Relaxed structures from a DFT study of these cases:
- a bilayer of α-In2Se3-type In2S3 (fourfold side down) on α-In2Se3-type In2S3 (fourfold side up) in AcBbA BcCaB stacking; sites lettered from the bottom, anions in capitals
- a bilayer of α-In2Se3-type In2S3 (fourfold side down) on α-In2Se3-type In2S3 (fourfold side up) midway between AcBbA BcCaB and AcBbA CaAbC stacking; sites lettered from the bottom, anions in capitals

They can include metastable forms, forms that only their symmetry keeps from distorting, and reference structures, such as a clean host or a free molecule. Many lattices were held, and may come from another functional.

A free-standing sheet (4 In and 6 S atoms), relaxed in r2SCAN+rVV10:
10
Lattice="3.3495 -1.9338 0 3.3495 1.9338 0 0 0 30" pbc="T T F"
S 0 0 7.127
In 4.466 0 8.33
S 2.233 0 9.959
In 2.233 0 12.343
S 0 0 13.486
S 2.233 0 16.514
In 4.466 0 17.657
S 4.466 0 20.041
In 0 0 21.67
S 2.233 0 22.873

A free-standing sheet (4 In and 6 S atoms), relaxed in r2SCAN+rVV10 with the layers' lateral shift held:
10
Lattice="3.3495 -1.9338 0 3.3495 1.9338 0 0 0 30" pbc="T T F"
S 6.694 0 7.058
In 4.461 0 8.26
S 2.228 0 9.89
In 2.243 0 12.273
S 0.006 0 13.418
S 3.355 0 16.582
In 5.592 0 17.727
S 5.577 0 20.11
In 1.111 0 21.74
S 3.344 0 22.942

A free-standing sheet (4 In and 6 S atoms), relaxed in rev-vdW-DF2:
10
Lattice="3.3693 -1.9453 0 3.3693 1.9453 0 0 0 31" pbc="T T F"
S 0 0 7.595
In 4.492 0 8.816
S 2.246 0 10.443
In 2.246 0 12.849
S 0 0 14.014
S 2.246 0 16.987
In 4.492 0 18.151
S 4.492 0 20.557
In 0 0 22.184
S 2.246 0 23.405

A free-standing sheet (4 In and 6 S atoms), relaxed in rev-vdW-DF2 with the layers' lateral shift held:
10
Lattice="3.3693 -1.9453 0 3.3693 1.9453 0 0 0 31" pbc="T T F"
S 6.729 0 7.52
In 4.482 0 8.742
S 2.238 0 10.368
In 2.262 0 12.774
S 0.011 0 13.94
S 3.381 0 17.06
In 5.631 0 18.226
S 5.608 0 20.632
In 1.113 0 22.258
S 3.36 0 23.48

A free-standing sheet (4 In and 6 S atoms), relaxed in LDA:
10
Lattice="3.3121 -1.9122 0 3.3121 1.9122 0 0 0 30" pbc="T T F"
S 0 0 7.272
In 4.416 0 8.478
S 2.208 0 10.069
In 2.208 0 12.442
S 0 0 13.593
S 2.208 0 16.408
In 4.416 0 17.558
S 4.416 0 19.931
In 0 0 21.522
S 2.208 0 22.728

A free-standing sheet (4 In and 6 S atoms), relaxed in LDA with the layers' lateral shift held:
10
Lattice="3.3121 -1.9122 0 3.3121 1.9122 0 0 0 30" pbc="T T F"
S 6.611 0 7.193
In 4.402 0 8.398
S 2.197 0 9.989
In 2.229 0 12.361
S 0.017 0 13.512
S 3.329 0 16.488
In 5.542 0 17.639
S 5.509 0 20.011
In 1.09 0 21.602
S 3.299 0 22.807
